Relaxed structures from a DFT study of one Cl2 molecule in organosilicate glass (SiCOH) with one methyl group to three Si (modelled as Si30C10O55H30)

They can include metastable forms, forms that only their symmetry keeps from distorting, and reference structures, such as a clean host or a free molecule. Many lattices were held, and may come from another functional. Learned potentials proposed many of the starting structures, and made any amorphous part.

A cell of the film with one added Cl2 (10 C, 2 Cl, 30 H, 55 O and 30 Si atoms), relaxed in r2SCAN+rVV10:
127
Lattice="11.9281 0.253 0.5191 0.2599 12.0237 -0.0703 0.5195 -0.0606 11.5323" pbc="T T T"
H 1.677 9.756 0.016
O 10.423 1.826 0.446
H 0.26 8.765 0.376
Si 4.654 11.105 0.398
O 6.171 11.679 0.402
Si 11.925 2.397 0.549
C 0.723 9.741 0.558
H 12.007 10.762 0.639
O 0.924 1.025 0.721
O 3.396 0.181 1.062
O 8.612 7.409 1.149
Si 9.084 5.86 1.243
O 5.144 7.208 1.205
O 4.358 2.994 1.341
O 4.568 9.762 1.284
O 11.992 3.741 1.434
H 6.902 4.778 1.473
Si 8.175 8.881 1.616
Si 11.993 5.35 1.653
Si 2.038 0.619 1.818
C 7.832 4.792 2.049
H 8.198 3.762 2.117
O 10.502 5.825 2.054
Si 5.225 8.539 2.114
H 10.101 0.582 2.27
O 1.084 5.498 2.301
O 6.781 8.834 2.445
Si 0.986 9.997 2.355
O 9.304 9.576 2.511
O 1.728 11.434 2.646
O 2.406 1.882 2.753
Si 3.7 2.872 2.821
H 8.453 0.593 2.878
O 1.915 8.81 2.924
C 9.486 0.347 3.14
H 7.6 5.143 3.059
H 6.071 11.437 3.22
O 3.203 4.315 3.319
O 4.431 8.285 3.483
Si 9.948 10.622 3.578
Si 1.908 5.235 3.682
O 11.527 10.252 3.717
H 4.377 11.267 3.724
O 4.811 2.293 3.819
H 9.799 0.998 3.966
Si 2.899 8.191 4.049
C 5.389 11.497 4.076
O 2.49 6.637 4.243
H 0.488 3.46 4.602
H 7.609 1.539 4.726
H 5.684 10.718 4.788
Si 5.211 1.145 4.917
C 0.862 4.426 4.958
O 9.252 10.391 5.019
H 5.483 6.423 5.075
H 4.522 4.957 5.297
H 6.285 4.868 5.362
H 2.799 10.19 5.452
H 0.329 0.577 5.598
C 6.892 1.557 5.551
C 5.419 5.482 5.632
C 2.832 9.109 5.631
H 11.931 5.303 5.745
H 1.442 4.246 5.87
H 6.933 2.555 5.996
O 4.081 1.211 6.118
H 10.203 7.755 6.06
H 11.666 8.746 6.053
H 1.966 8.835 6.241
H 3.732 8.896 6.213
H 7.237 0.842 6.305
C 10.729 8.561 6.587
Si 9.656 10.053 6.553
C 0.415 0.678 6.686
H 0.806 1.674 6.904
H 1.407 11.966 6.962
O 8.243 9.75 7.297
O 10.284 11.368 7.258
Si 5.418 5.772 7.433
H 10.957 8.21 7.595
Si 3.944 1.279 7.711
O 9.734 1.964 7.703
O 6.868 6.384 7.88
O 4.255 6.821 7.891
Si 10.703 0.658 7.974
O 5.833 10.398 8.033
O 2.817 2.364 8.125
O 7.541 3.297 8.323
O 5.173 4.381 8.272
O 3.719 11.874 8.25
O 5.365 1.738 8.366
Si 7.297 9.95 8.558
Si 9.074 3.013 8.738
O 3.517 9.25 8.67
O 9.934 4.383 8.762
Si 4.442 10.564 8.849
Si 6.032 3.134 8.858
O 1.975 4.613 9.09
Si 3.564 7.68 9.073
Si 7.471 6.993 9.25
Cl 12.515 9.947 9.234
O 9.068 6.796 9.292
O 2.05 7.186 9.313
O 7.122 8.56 9.364
Si 2.31 3.087 9.467
O 11.646 6.247 9.522
O 10.743 0.518 9.614
O 7.862 11.048 9.61
Si 10.147 5.67 9.72
Si 1.181 5.888 9.688
O 0.971 2.374 10.031
Cl 10.814 9.463 10.128
O 9.049 2.396 10.238
O 4.417 7.536 10.442
O 4.741 10.729 10.417
O 5.996 3.156 10.482
O 6.752 6.26 10.512
O 3.389 2.967 10.671
Si 9.941 1.194 10.848
Si 8.062 11.134 11.216
O 9.921 5.261 11.264
O 1.045 5.764 11.292
Si 5.35 6.53 11.295
Si 4.718 3.54 11.401
O 4.565 5.143 11.492
O 8.975 0.156 11.614
O 8.465 9.675 11.785

A cell of the film with one added Cl2 (10 C, 2 Cl, 30 H, 55 O and 30 Si atoms), relaxed in r2SCAN+rVV10:
127
Lattice="11.9281 0.253 0.5191 0.2599 12.0237 -0.0703 0.5195 -0.0606 11.5323" pbc="T T T"
H 0.25 8.835 0.33
O 8.111 9.751 0.313
O 10.508 1.722 0.447
Si 4.683 11.107 0.381
O 6.221 11.609 0.423
C 0.657 9.84 0.489
O 1.074 1.094 0.589
H 11.882 10.819 0.585
O 8.446 7.276 1.037
O 3.475 0.178 1.13
Si 9.011 5.759 1.166
O 5.115 7.168 1.213
O 4.557 9.72 1.183
O 4.391 3.021 1.282
O 11.971 3.75 1.394
H 6.855 4.644 1.354
Si 8.188 8.76 1.592
Si 11.932 5.353 1.652
Si 2.089 0.69 1.773
C 7.782 4.638 1.935
H 8.154 3.608 1.955
O 10.419 5.809 1.989
Si 5.213 8.537 2.066
H 9.406 0.422 2.328
Si 0.93 10.117 2.289
O 0.934 5.48 2.379
O 6.771 8.836 2.385
O 9.381 9.187 2.579
O 1.662 11.559 2.598
O 2.435 1.961 2.705
Si 3.712 2.971 2.755
H 8.081 11.898 2.819
O 1.882 8.956 2.878
H 7.536 4.937 2.959
H 5.958 11.571 3.103
C 9.136 11.991 3.095
O 3.206 4.436 3.177
O 4.407 8.376 3.44
Si 9.842 10.377 3.597
O 11.467 10.393 3.639
Si 1.913 5.302 3.668
O 4.799 2.436 3.798
H 4.329 11.37 3.772
H 8.937 0.645 4.018
Si 2.868 8.303 3.987
C 5.367 11.619 4.023
O 2.451 6.751 4.137
Cl 11.356 1.869 4.258
Cl 10.069 3.375 4.325
H 7.517 1.924 4.627
H 5.74 10.846 4.704
Si 5.201 1.267 4.87
H 0.897 3.454 4.954
C 1.119 4.511 5.123
H 5.438 6.574 5.086
O 9.328 10.007 5.084
H 6.277 5.028 5.306
H 4.514 5.077 5.27
C 6.867 1.75 5.488
H 2.894 10.266 5.452
C 5.403 5.614 5.611
C 2.843 9.181 5.595
H 0.562 0.052 5.785
H 12.119 5.269 5.928
H 6.817 2.695 6.036
H 1.806 4.573 5.975
H 7.343 1.01 6.139
O 4.075 1.299 6.073
H 3.727 8.884 6.167
H 1.965 8.96 6.206
H 11.805 8.75 6.281
H 10.507 7.638 6.73
Si 9.71 9.937 6.652
C 0.519 0.377 6.829
H 0.946 1.381 6.894
C 10.949 8.616 6.951
O 10.194 11.388 7.191
H 1.412 11.729 7.348
Si 5.422 5.833 7.423
O 8.303 9.61 7.397
Si 3.959 1.334 7.669
O 9.884 1.957 7.707
O 6.862 6.463 7.878
O 4.226 6.826 7.929
Si 10.73 0.571 7.981
H 11.312 8.594 7.983
O 2.821 2.411 8.09
O 5.891 10.403 8.054
O 5.253 4.397 8.198
O 3.772 11.906 8.178
O 5.387 1.772 8.319
O 7.621 3.242 8.319
Si 7.329 9.915 8.617
Si 9.172 3.007 8.709
O 9.97 4.416 8.678
O 3.541 9.296 8.673
Si 6.09 3.149 8.812
Si 4.476 10.608 8.825
O 2.012 4.689 9.109
Si 3.545 7.73 9.087
O 9.059 6.802 9.305
Si 7.461 7.003 9.28
O 2.008 7.281 9.329
Si 2.311 3.138 9.43
O 7.097 8.562 9.472
O 10.729 0.365 9.619
O 11.643 6.283 9.552
O 7.937 11.01 9.644
Si 10.152 5.67 9.686
Si 1.184 5.946 9.716
O 0.947 2.448 9.972
O 9.203 2.409 10.216
O 6.014 3.19 10.434
O 4.742 10.845 10.39
O 6.717 6.233 10.503
O 4.395 7.569 10.459
O 3.398 2.959 10.62
Si 10.001 1.151 10.841
O 9.904 5.171 11.2
Si 4.722 3.555 11.34
O 1.047 5.799 11.323
Si 5.319 6.531 11.285
Si 8.13 11.103 11.252
O 4.514 5.15 11.433
H 2.112 9.846 11.453
O 8.977 0.195 11.624
Si 12.483 2.351 12.032

A cell of the film with one added Cl2 (10 C, 2 Cl, 30 H, 55 O and 30 Si atoms), relaxed in r2SCAN+rVV10:
127
Lattice="11.9281 0.253 0.5191 0.2599 12.0237 -0.0703 0.5195 -0.0606 11.5323" pbc="T T T"
Si 0.064 2.194 0.025
H 0.248 8.834 0.295
O 8.005 9.753 0.286
Si 4.733 11.165 0.428
O 6.252 11.728 0.402
O 10.527 1.787 0.46
C 0.668 9.829 0.478
H 11.878 10.827 0.638
O 1.06 1.107 0.663
O 3.499 0.248 1.118
O 8.586 7.395 1.144
Si 9.054 5.848 1.249
O 5.208 7.276 1.224
O 4.658 9.828 1.316
O 4.385 3.043 1.37
H 6.845 4.858 1.403
O 12.001 3.77 1.462
Si 8.227 8.879 1.629
Si 11.974 5.377 1.702
Si 2.109 0.681 1.812
H 8.072 3.737 2.004
C 7.762 4.787 1.996
O 10.466 5.824 2.067
Si 5.297 8.598 2.147
Si 1.041 10.032 2.269
H 10.131 0.563 2.39
O 1.006 5.512 2.402
O 6.852 8.88 2.492
O 9.408 9.506 2.511
O 1.741 11.484 2.584
O 2.437 1.931 2.783
Si 3.718 2.944 2.846
O 2.046 8.867 2.753
H 8.49 0.502 3.025
H 7.523 5.087 3.021
H 6.122 11.544 3.244
C 9.533 0.261 3.252
O 3.212 4.399 3.297
O 4.497 8.348 3.514
Si 10.044 10.519 3.61
Si 1.93 5.308 3.728
O 11.635 10.195 3.71
H 4.429 11.354 3.737
O 4.82 2.391 3.869
Si 2.93 8.285 3.983
H 9.842 0.859 4.119
C 5.436 11.592 4.097
O 2.502 6.743 4.207
Cl 9.922 3.495 4.455
H 7.637 1.629 4.754
H 5.734 10.811 4.806
H 0.764 3.492 4.906
Si 5.24 1.235 4.952
O 9.383 10.198 5.05
C 1.046 4.524 5.134
H 5.396 6.467 5.104
H 2.844 10.336 5.316
H 6.174 4.898 5.374
H 4.415 5.026 5.396
Cl 9.165 4.996 5.506
C 2.771 9.263 5.526
C 6.921 1.656 5.58
H 0.436 0.6 5.656
C 5.338 5.537 5.678
H 12.069 5.326 5.93
H 6.966 2.661 6.009
H 1.704 4.506 6.012
H 1.832 9.083 6.056
O 4.119 1.277 6.161
H 11.696 8.653 6.2
H 3.589 9.002 6.204
H 7.266 0.952 6.345
Si 9.726 10.028 6.623
C 0.492 0.647 6.75
H 10.326 7.664 6.713
C 10.854 8.605 6.899
H 0.918 1.613 7.027
H 1.439 11.887 7.015
O 10.318 11.409 7.224
O 8.28 9.776 7.322
Si 5.409 5.838 7.474
O 9.811 1.984 7.743
Si 3.988 1.361 7.755
O 6.872 6.466 7.872
H 11.248 8.57 7.92
Si 10.758 0.66 7.992
O 4.239 6.866 7.969
O 5.881 10.479 8.079
O 2.868 2.466 8.151
O 5.232 4.442 8.319
O 3.765 11.961 8.304
O 5.413 1.809 8.406
O 7.611 3.331 8.393
Si 7.339 9.995 8.586
O 3.55 9.328 8.698
Si 9.15 3.033 8.778
O 10.007 4.406 8.788
Si 6.091 3.196 8.907
Si 4.481 10.638 8.888
O 2.03 4.737 9.135
Si 3.556 7.766 9.127
O 9.077 6.812 9.295
Si 7.482 7.04 9.258
O 2.018 7.322 9.377
O 7.144 8.608 9.391
Si 2.352 3.198 9.486
O 10.8 0.444 9.628
O 11.654 6.322 9.596
O 7.961 11.069 9.632
Si 10.167 5.702 9.745
Si 1.196 5.983 9.755
O 0.997 2.492 10.028
O 9.159 2.388 10.266
O 6.037 3.225 10.53
O 6.743 6.309 10.506
O 4.406 7.605 10.5
O 4.779 10.789 10.458
O 3.423 3.051 10.693
Si 10.034 1.168 10.866
Si 8.142 11.146 11.242
O 9.911 5.259 11.273
Si 5.366 6.599 11.325
Si 4.751 3.609 11.438
O 1.063 5.813 11.359
H 2.094 9.86 11.4
O 4.592 5.209 11.547
O 9.069 0.148 11.653

A cell of the film with one added Cl2 (10 C, 2 Cl, 30 H, 55 O and 30 Si atoms), relaxed in r2SCAN+rVV10:
127
Lattice="11.9281 0.253 0.5191 0.2599 12.0237 -0.0703 0.5195 -0.0606 11.5323" pbc="T T T"
O 6.241 11.667 0.391
C 0.613 9.874 0.452
Si 4.719 11.11 0.486
O 1.199 0.982 0.56
H 11.849 10.882 0.585
H 12.106 9.139 0.782
O 5.321 7.175 1.215
O 8.68 7.361 1.246
O 3.578 0.182 1.318
Si 9.007 5.774 1.307
O 4.686 9.728 1.308
O 4.37 3.117 1.376
O 11.802 3.459 1.455
Si 8.155 8.836 1.585
Si 11.926 5.055 1.749
Si 2.124 0.647 1.838
H 6.732 4.968 1.789
O 10.454 5.637 2.041
Si 5.299 8.494 2.149
H 10.247 0.803 2.179
H 7.957 3.748 2.173
C 7.73 4.819 2.211
O 9.293 9.744 2.257
Si 0.924 10.074 2.256
O 0.911 5.135 2.496
O 6.845 8.783 2.555
O 1.67 11.499 2.614
H 8.563 0.827 2.685
O 2.385 1.968 2.736
O 1.885 8.869 2.748
Si 3.703 2.934 2.844
C 9.573 0.528 2.985
H 6.355 11.559 3.224
H 7.695 5.123 3.262
O 3.233 4.372 3.393
O 4.382 8.204 3.43
Si 9.912 10.776 3.353
O 11.456 10.306 3.618
H 4.677 11.245 3.694
O 4.79 2.3 3.83
Si 1.884 5.194 3.795
H 9.848 1.097 3.882
Si 2.818 8.247 3.923
C 5.658 11.553 4.07
O 2.314 6.717 4.152
H 7.662 1.832 4.661
O 9.051 10.625 4.713
H 6.011 10.799 4.782
Si 5.325 1.199 4.917
H 0.859 3.362 5.038
C 1.052 4.422 5.243
H 5.002 6.368 5.181
H 3.315 10.26 5.151
H 5.924 4.868 5.354
C 2.788 9.333 5.403
C 6.971 1.781 5.508
H 0.533 0.548 5.601
H 4.183 4.855 5.594
H 10.656 8.228 5.622
H 8.923 7.896 5.738
H 1.773 9.602 5.705
C 5.087 5.444 5.761
H 6.925 2.78 5.952
H 12.016 5.15 5.976
O 4.224 1.149 6.149
H 7.404 1.102 6.25
H 1.665 4.476 6.15
C 9.762 8.409 6.227
Si 9.329 10.192 6.242
H 3.295 8.884 6.261
C 0.521 0.509 6.696
Cl 0.802 7.36 6.899
O 10.397 11.218 6.908
H 1.469 11.742 6.94
O 7.919 10.423 7.021
H 0.902 1.459 7.08
H 9.908 7.959 7.209
Si 5.337 5.748 7.539
Si 4.058 1.244 7.739
O 9.803 1.765 7.676
Si 10.756 0.425 7.82
O 6.824 6.378 7.788
O 2.954 2.372 8.116
O 4.2 6.772 8.128
O 5.701 10.115 8.241
O 3.781 11.862 8.288
O 5.481 1.688 8.408
O 7.687 3.214 8.424
O 5.288 4.33 8.366
Si 7.29 10.028 8.433
Cl 12.067 9.104 8.545
Si 9.202 2.779 8.786
O 3.338 9.252 8.838
Si 6.158 3.075 8.923
O 10.16 4.077 8.932
O 7.697 8.557 8.918
Si 4.34 10.521 8.993
O 2.073 4.635 9.072
O 9.156 6.466 9.104
Si 7.63 6.966 9.06
Si 3.513 7.694 9.273
Si 2.427 3.108 9.444
O 10.997 12.076 9.363
O 7.812 11.037 9.586
O 2.053 7.145 9.687
Si 10.177 5.44 9.812
O 11.656 6.089 9.832
Si 1.24 5.768 9.882
O 1.074 2.401 9.983
O 9.162 2.014 10.215
O 6.865 6.493 10.412
O 6.105 3.099 10.549
O 4.503 7.685 10.56
O 4.618 10.813 10.551
Si 10.075 0.782 10.728
O 3.488 3.019 10.666
Si 8.059 10.977 11.182
O 9.697 5.132 11.322
Si 5.494 6.62 11.266
Si 4.815 3.591 11.401
O 4.744 5.202 11.373
H 2.059 9.881 11.403
Si 0.62 1.907 11.456
O 1.188 5.427 11.457
O 9.399 11.808 11.513
O 11.197 1.321 11.746
O 8.243 9.454 11.7
